Relaxed structures from a DFT study of the In vacancy at the perfect screw dislocation in InP (F-43m)

They can include metastable forms and reference structures, such as a clean host or a free molecule. Learned potentials proposed many of the starting structures, and made any amorphous part.

The defect in the perfect supercell (In287P288, charge +2), relaxed in r2SCAN:
575
Lattice="21.7031 -20.4618 0 21.7031 20.4618 0 0 0 16.707" pbc="T T T"
P 12.06 -11.093 0
In 14.472 -10.236 -0.001
P 14.471 -7.676 -0.001
In 9.647 -6.822 -0.001
P 12.056 -0.845 -0.001
P 19.286 -0.843 0.001
In 14.466 0.012 0
P 14.466 2.575 0.004
P 21.701 2.561 0.007
In 9.657 3.443 -0.002
In 16.872 3.438 0.006
In 24.113 3.41 0.001
P 9.677 6.013 0.003
P 16.871 6.005 0.021
P 24.115 5.968 0.01
In 19.294 6.822 0.02
In 26.528 6.818 0.002
In 12.088 6.892 0.011
P 19.29 9.383 0.027
P 26.527 9.377 0.006
P 12.132 9.476 0.022
In 21.705 10.225 0.016
In 28.942 10.225 0.001
P 21.692 12.786 0.008
P 28.937 12.784 0.001
In 24.114 13.643 0.002
In 17.108 13.677 0.084
In 14.436 10.668 0.251
In 35.227 -7.19 1.826
P 32.675 -7.692 2.026
In 27.785 -6.827 2.045
P 35.03 -4.531 1.981
In 32.578 -0.067 2.043
In 20.494 -17.059 2.085
P 20.5 -14.501 2.085
P 27.734 -14.495 2.086
In 15.677 -13.653 2.084
In 22.912 -13.642 2.084
P 15.678 -11.093 2.086
P 22.919 -11.083 2.083
P 30.138 -11.09 2.087
In 10.855 -10.237 2.088
In 18.089 -10.235 2.085
In 25.332 -10.23 2.079
In 32.537 -10.238 2.085
P 10.851 -7.677 2.088
P 18.09 -7.675 2.085
P 25.362 -7.671 2.065
In 13.264 -6.822 2.087
In 20.501 -6.818 2.082
P 6.027 -4.264 2.086
P 13.261 -4.262 2.086
P 20.493 -4.258 2.085
P 27.738 -4.27 2.062
In 8.44 -3.409 2.086
In 15.672 -3.405 2.086
In 22.905 -3.408 2.079
In 30.145 -3.419 2.056
In 37.339 -3.449 2.098
P 1.2 -0.855 2.083
P 22.904 -0.85 2.087
P 30.149 -0.866 2.062
P 37.371 -0.894 2.075
P 8.438 -0.849 2.085
P 15.67 -0.845 2.088
In 3.615 -0.001 2.084
In 10.849 0.008 2.086
In 18.08 0.014 2.089
In 25.315 0.001 2.079
In 39.779 -0.019 2.089
P 32.568 2.501 2.064
P 39.786 2.538 2.083
P 3.616 2.556 2.084
P 10.85 2.569 2.087
P 18.076 2.576 2.095
P 25.317 2.559 2.09
In 6.028 3.409 2.086
In 13.258 3.426 2.09
In 20.494 3.413 2.097
In 27.73 3.408 2.081
In 34.968 3.387 2.076
P 34.969 5.947 2.082
P 13.26 5.989 2.096
P 20.495 5.972 2.109
P 27.732 5.966 2.091
In 8.441 6.816 2.09
In 15.665 6.843 2.109
In 22.909 6.819 2.1
In 30.148 6.809 2.085
P 15.671 9.402 2.143
P 22.908 9.379 2.105
P 30.145 9.369 2.09
In 18.089 10.179 2.135
In 25.323 10.229 2.095
P 25.314 12.788 2.093
In 20.529 13.642 2.113
In 27.731 13.638 2.089
P 20.487 16.194 2.086
In 22.907 17.052 2.085
P 18.107 12.747 2.182
P 28.985 -7.678 4.138
In 31.41 -6.836 4.103
P 31.368 -4.285 4.125
In 33.809 -3.532 4.058
P 33.785 -0.95 4.118
In 28.939 -0.006 4.149
P 21.703 -17.906 4.173
In 24.115 -17.052 4.173
P 16.884 -14.504 4.172
P 24.117 -14.495 4.174
In 19.295 -13.645 4.173
In 26.527 -13.643 4.174
P 12.061 -11.094 4.175
P 19.297 -11.086 4.173
P 26.53 -11.084 4.172
In 14.473 -10.236 4.174
In 21.709 -10.23 4.17
In 28.938 -10.234 4.173
P 14.471 -7.676 4.175
P 21.718 -7.671 4.166
In 9.644 -6.825 4.177
In 16.884 -6.82 4.174
In 24.134 -6.822 4.152
P 9.643 -4.265 4.175
P 16.877 -4.26 4.175
P 24.116 -4.264 4.164
P 38.588 -4.276 4.17
In 4.821 -3.412 4.174
In 12.055 -3.409 4.175
In 19.287 -3.401 4.174
In 26.527 -3.414 4.151
P 4.819 -0.854 4.173
P 26.527 -0.856 4.162
P 40.995 -0.858 4.173
P 12.053 -0.849 4.174
P 19.283 -0.84 4.181
In 0.001 0 4.174
In 7.232 -0.002 4.174
In 14.464 0.007 4.176
In 21.697 0.004 4.176
In 36.169 -0.022 4.158
P 36.174 2.535 4.165
P 7.232 2.557 4.175
P 14.463 2.568 4.179
P 21.696 2.563 4.187
P 28.94 2.55 4.164
In 9.643 3.41 4.178
In 16.873 3.424 4.189
In 24.11 3.412 4.179
In 31.36 3.382 4.15
In 38.583 3.4 4.17
P 31.356 5.944 4.167
P 9.646 5.968 4.179
P 16.871 5.985 4.202
P 24.111 5.971 4.19
In 12.054 6.828 4.188
In 19.29 6.813 4.204
In 26.525 6.819 4.18
In 33.765 6.809 4.17
P 12.069 9.382 4.174
P 19.3 9.371 4.225
P 26.523 9.378 4.186
In 21.71 10.223 4.2
In 28.94 10.223 4.18
P 14.485 12.752 4.181
P 21.705 12.783 4.205
P 28.932 12.783 4.18
In 16.865 13.634 4.247
In 24.12 13.641 4.187
P 24.109 16.198 4.174
In 19.292 17.051 4.179
In 14.498 10.205 4.26
P 25.336 -7.674 6.244
P 32.562 -7.686 6.223
In 27.747 -6.824 6.219
In 34.965 -6.833 6.245
P 27.74 -4.267 6.234
P 34.977 -4.282 6.209
In 30.151 -3.417 6.211
In 37.381 -3.411 6.249
P 30.15 -0.863 6.232
In 32.57 -0.04 6.2
P 32.567 2.523 6.236
In 20.5 -17.051 6.261
P 20.5 -14.495 6.262
P 27.73 -14.496 6.264
In 15.68 -13.646 6.261
In 22.911 -13.641 6.262
P 15.681 -11.087 6.263
P 22.912 -11.083 6.261
P 30.145 -11.088 6.26
In 18.093 -10.231 6.262
In 25.322 -10.233 6.258
P 10.851 -7.679 6.265
P 18.095 -7.671 6.261
In 13.264 -6.823 6.264
In 20.509 -6.817 6.258
P 6.023 -4.268 6.264
P 13.26 -4.262 6.264
P 20.494 -4.256 6.262
In 8.437 -3.414 6.264
In 15.672 -3.406 6.264
In 22.907 -3.41 6.252
P 1.205 -0.854 6.262
P 8.435 -0.856 6.264
P 22.907 -0.851 6.262
P 37.38 -0.858 6.25
P 15.668 -0.845 6.267
In 3.617 -0.001 6.263
In 10.847 -0.003 6.265
In 18.078 0.015 6.272
In 25.319 -0.001 6.252
In 39.79 0.001 6.258
P 3.615 2.556 6.263
P 10.847 2.556 6.267
P 18.073 2.578 6.286
P 25.32 2.557 6.264
P 39.791 2.555 6.26
In 6.027 3.407 6.263
In 13.257 3.409 6.27
In 20.491 3.413 6.279
In 27.733 3.407 6.253
In 34.97 3.4 6.25
P 13.259 5.968 6.275
P 20.491 5.972 6.296
P 27.733 5.965 6.266
P 34.972 5.958 6.258
In 8.436 6.816 6.264
In 15.672 6.81 6.306
In 22.905 6.82 6.282
In 30.152 6.803 6.258
P 22.905 9.38 6.294
P 30.147 9.364 6.266
In 10.853 10.218 6.253
In 18.085 10.223 6.309
In 25.32 10.228 6.278
In 32.559 10.223 6.264
P 18.091 12.781 6.314
P 25.308 12.787 6.282
In 20.498 13.643 6.292
In 27.726 13.635 6.272
P 20.498 16.197 6.265
In 22.91 17.053 6.265
P 15.681 9.364 6.351
P 26.526 -11.086 8.348
In 28.934 -10.235 8.341
P 21.717 -7.67 8.348
P 28.929 -7.677 8.323
In 24.132 -6.822 8.339
In 31.327 -6.817 8.281
P 24.115 -4.264 8.339
P 31.343 -4.262 8.308
P 38.586 -4.264 8.338
In 26.524 -3.413 8.321
In 33.746 -3.397 8.266
P 26.53 -0.856 8.337
P 33.762 -0.85 8.315
P 40.996 -0.852 8.346
In 0.003 0.002 8.35
In 28.94 0 8.32
In 36.173 0.004 8.331
P 28.942 2.554 8.339
P 36.176 2.557 8.343
In 31.362 3.384 8.331
In 38.588 3.412 8.347
P 31.359 5.945 8.346
In 33.768 6.81 8.349
In 19.293 17.057 8.347
P 21.704 -17.904 8.351
In 24.115 -17.052 8.351
P 16.886 -14.494 8.351
P 24.115 -14.495 8.352
In 19.298 -13.64 8.352
In 26.525 -13.644 8.351
P 12.063 -11.093 8.352
P 19.299 -11.082 8.352
In 14.475 -10.235 8.352
In 21.711 -10.229 8.352
P 14.473 -7.675 8.352
In 9.645 -6.826 8.354
In 16.887 -6.818 8.351
P 9.643 -4.266 8.353
P 16.879 -4.258 8.352
In 4.821 -3.414 8.354
In 12.055 -3.41 8.353
In 19.289 -3.399 8.353
P 4.819 -0.856 8.353
P 12.053 -0.85 8.355
P 19.283 -0.837 8.362
In 7.231 -0.003 8.353
In 14.464 0.006 8.357
In 21.7 0.003 8.353
P 7.231 2.556 8.353
P 14.463 2.567 8.362
P 21.698 2.561 8.366
In 9.641 3.408 8.354
In 16.87 3.431 8.383
In 24.113 3.409 8.355
P 9.642 5.967 8.354
P 16.864 5.995 8.415
P 24.112 5.968 8.367
In 12.051 6.817 8.359
In 19.282 6.825 8.386
In 26.527 6.816 8.357
P 12.052 9.376 8.353
P 19.28 9.386 8.405
P 26.524 9.375 8.365
In 14.455 10.236 8.415
In 21.695 10.232 8.382
In 28.941 10.22 8.356
P 14.458 12.792 8.369
P 21.675 12.79 8.393
P 28.934 12.78 8.358
In 16.867 13.644 8.383
In 24.097 13.64 8.372
P 24.109 16.196 8.354
In 20.501 -17.049 10.438
P 20.503 -14.493 10.441
P 27.73 -14.494 10.441
In 15.68 -13.646 10.441
In 22.915 -13.64 10.442
P 15.68 -11.088 10.441
P 22.918 -11.081 10.442
P 30.138 -11.084 10.435
In 10.858 -10.238 10.441
In 18.091 -10.232 10.441
In 25.331 -10.231 10.44
In 32.541 -10.233 10.425
P 10.854 -7.678 10.442
P 18.093 -7.672 10.44
P 25.336 -7.673 10.435
P 32.525 -7.675 10.373
In 13.267 -6.821 10.441
In 20.507 -6.818 10.437
In 27.747 -6.819 10.423
In 34.896 -6.772 10.395
P 6.025 -4.267 10.442
P 13.262 -4.261 10.442
P 20.498 -4.259 10.438
P 27.721 -4.263 10.416
P 34.957 -4.234 10.36
In 8.439 -3.411 10.442
In 15.674 -3.404 10.442
In 22.91 -3.41 10.431
In 30.116 -3.394 10.379
In 37.371 -3.391 10.4
P 1.2 -0.855 10.441
P 8.438 -0.851 10.442
P 22.91 -0.852 10.438
P 15.671 -0.842 10.446
P 30.14 -0.845 10.415
P 37.378 -0.844 10.424
In 3.614 -0.001 10.44
In 10.849 0.005 10.443
In 25.322 -0.002 10.428
In 32.558 -0.018 10.415
In 39.792 0.005 10.43
P 32.563 2.539 10.432
P 3.615 2.556 10.441
P 10.849 2.566 10.445
P 25.324 2.555 10.44
P 39.792 2.559 10.437
In 6.026 3.409 10.441
In 13.259 3.423 10.449
In 27.737 3.405 10.432
In 34.972 3.399 10.436
P 27.737 5.962 10.442
P 34.972 5.957 10.44
In 8.436 6.819 10.438
In 30.154 6.803 10.437
P 30.15 9.364 10.443
In 27.728 13.636 10.446
P 20.489 16.197 10.438
In 22.906 17.05 10.441
In 18.078 0.023 10.454
P 18.071 2.588 10.477
In 20.492 3.416 10.456
P 13.258 5.985 10.454
P 20.489 5.976 10.472
In 22.905 6.82 10.457
In 15.654 6.875 10.503
P 22.9 9.379 10.468
In 18.062 10.239 10.487
In 25.317 10.227 10.454
P 18.009 12.798 10.514
P 25.31 12.786 10.454
In 20.446 13.644 10.476
P 15.631 9.455 10.554
In 31.363 -6.776 12.446
In 33.717 -3.437 12.429
P 21.704 -17.905 12.528
In 24.117 -17.049 12.53
P 16.883 -14.505 12.53
P 24.123 -14.491 12.531
In 19.294 -13.646 12.53
In 26.535 -13.636 12.532
P 12.062 -11.092 12.53
P 19.297 -11.087 12.53
P 26.545 -11.076 12.531
In 14.474 -10.235 12.53
In 21.708 -10.232 12.529
In 28.956 -10.223 12.529
P 14.473 -7.675 12.529
P 21.713 -7.673 12.527
P 28.971 -7.665 12.521
In 9.648 -6.822 12.53
In 16.885 -6.82 12.528
In 24.126 -6.821 12.524
P 9.646 -4.262 12.53
P 16.88 -4.26 12.529
P 24.114 -4.264 12.522
P 31.309 -4.237 12.477
P 38.574 -4.247 12.494
In 4.821 -3.411 12.53
In 12.058 -3.404 12.53
In 19.291 -3.404 12.527
In 26.522 -3.409 12.511
P 4.821 -0.852 12.529
P 26.525 -0.853 12.519
P 33.764 -0.887 12.514
P 40.988 -0.853 12.522
P 12.057 -0.843 12.531
P 19.289 -0.844 12.534
In -0.002 0.002 12.527
In 7.233 0.004 12.53
In 14.467 0.016 12.534
In 21.703 0.002 12.528
In 28.935 -0.001 12.51
In 36.169 -0.02 12.517
P 36.174 2.536 12.527
P 7.235 2.565 12.53
P 14.465 2.581 12.541
P 21.703 2.56 12.538
P 28.94 2.554 12.523
In 9.645 3.422 12.533
In 24.117 3.408 12.53
In 31.357 3.39 12.524
In 38.584 3.399 12.527
P 31.356 5.95 12.529
P 9.646 5.984 12.532
P 24.117 5.967 12.54
In 12.053 6.835 12.537
In 26.531 6.816 12.532
In 33.766 6.81 12.529
P 12.05 9.401 12.524
P 26.529 9.374 12.537
In 28.944 10.222 12.531
P 21.678 12.785 12.546
P 28.938 12.782 12.532
In 24.102 13.641 12.539
P 24.108 16.198 12.53
In 19.296 17.059 12.52
In 16.862 3.469 12.564
P 16.845 6.047 12.608
In 19.279 6.83 12.558
P 19.267 9.39 12.575
In 21.689 10.226 12.557
In 16.778 13.683 12.588
In 14.423 10.311 12.664
P 14.249 12.949 12.656
P 32.793 -7.517 14.49
P 34.94 -6.788 14.545
P 34.896 -4.526 14.475
In 20.484 -17.07 14.615
P 20.495 -14.51 14.617
P 27.764 -14.463 14.619
In 15.677 -13.651 14.617
In 22.907 -13.647 14.617
P 15.678 -11.092 14.618
P 22.915 -11.087 14.617
P 30.217 -11.01 14.617
In 10.857 -10.237 14.618
In 18.09 -10.234 14.617
In 25.326 -10.232 14.615
P 10.853 -7.677 14.618
P 18.091 -7.675 14.617
P 25.342 -7.673 14.611
In 13.266 -6.821 14.617
In 20.503 -6.819 14.615
In 27.753 -6.818 14.605
P 6.028 -4.263 14.617
P 13.263 -4.261 14.617
P 20.495 -4.26 14.616
P 27.728 -4.263 14.601
In 37.327 -3.513 14.574
In 8.441 -3.406 14.617
In 15.674 -3.404 14.617
In 22.907 -3.41 14.611
In 30.129 -3.405 14.59
P 1.204 -0.851 14.615
P 22.907 -0.852 14.616
P 30.139 -0.855 14.601
P 37.336 -0.943 14.607
P 8.442 -0.845 14.617
P 15.672 -0.843 14.62
In 3.62 0.008 14.617
In 10.853 0.014 14.619
In 18.081 0.016 14.62
In 25.318 0 14.609
In 32.56 -0.039 14.607
In 39.755 -0.046 14.608
P 32.563 2.521 14.613
P 39.774 2.518 14.614
P 3.628 2.569 14.617
P 10.857 2.578 14.62
P 18.08 2.579 14.629
P 25.321 2.557 14.619
In 6.041 3.433 14.619
In 13.265 3.441 14.628
In 20.497 3.415 14.626
In 27.733 3.407 14.612
In 34.968 3.393 14.614
P 13.262 6.01 14.632
P 20.496 5.974 14.636
P 27.735 5.964 14.62
P 34.97 5.951 14.617
In 22.911 6.818 14.628
In 30.15 6.808 14.617
In 8.475 6.872 14.623
P 22.909 9.377 14.635
P 30.148 9.368 14.62
In 25.324 10.228 14.625
In 10.946 10.302 14.629
P 18.035 12.778 14.632
P 25.315 12.787 14.622
In 20.489 13.647 14.631
In 27.732 13.639 14.619
P 20.487 16.199 14.613
In 22.911 17.055 14.618
In 15.634 6.958 14.7
In 18.044 10.211 14.664
P 15.578 9.57 14.819
P 21.698 -17.913 16.703
In 24.113 -17.053 16.703
P 16.881 -14.513 16.704
P 24.122 -14.493 16.704
In 19.292 -13.65 16.704
In 26.534 -13.636 16.703
P 19.296 -11.091 16.705
P 26.547 -11.076 16.699
In 21.707 -10.233 16.704
In 28.958 -10.223 16.699
P 21.713 -7.674 16.703
P 29.035 -7.666 16.658
In 16.883 -6.82 16.705
In 24.127 -6.822 16.698
In 31.466 -6.812 16.669
P 9.645 -4.262 16.705
P 16.878 -4.26 16.705
P 24.113 -4.264 16.699
P 31.352 -4.27 16.667
P 38.539 -4.286 16.697
In 33.795 -3.557 16.673
In 4.826 -3.407 16.705
In 12.057 -3.406 16.705
In 19.288 -3.403 16.704
In 26.521 -3.409 16.69
P 33.785 -0.976 16.659
P 26.523 -0.853 16.698
P 40.976 -0.87 16.701
P 4.826 -0.847 16.704
In 7.239 0.013 16.704
In 21.7 0.003 16.705
In 28.933 -0.003 16.691
In 36.164 -0.039 16.696
P 36.171 2.519 16.697
P 7.247 2.576 16.705
P 28.938 2.553 16.7
In 31.356 3.388 16.698
In 38.579 3.39 16.701
P 31.355 5.948 16.705
In 33.764 6.809 16.704
P 24.112 16.2 16.705
In 19.29 17.042 16.7
In 21.695 20.454 16.702
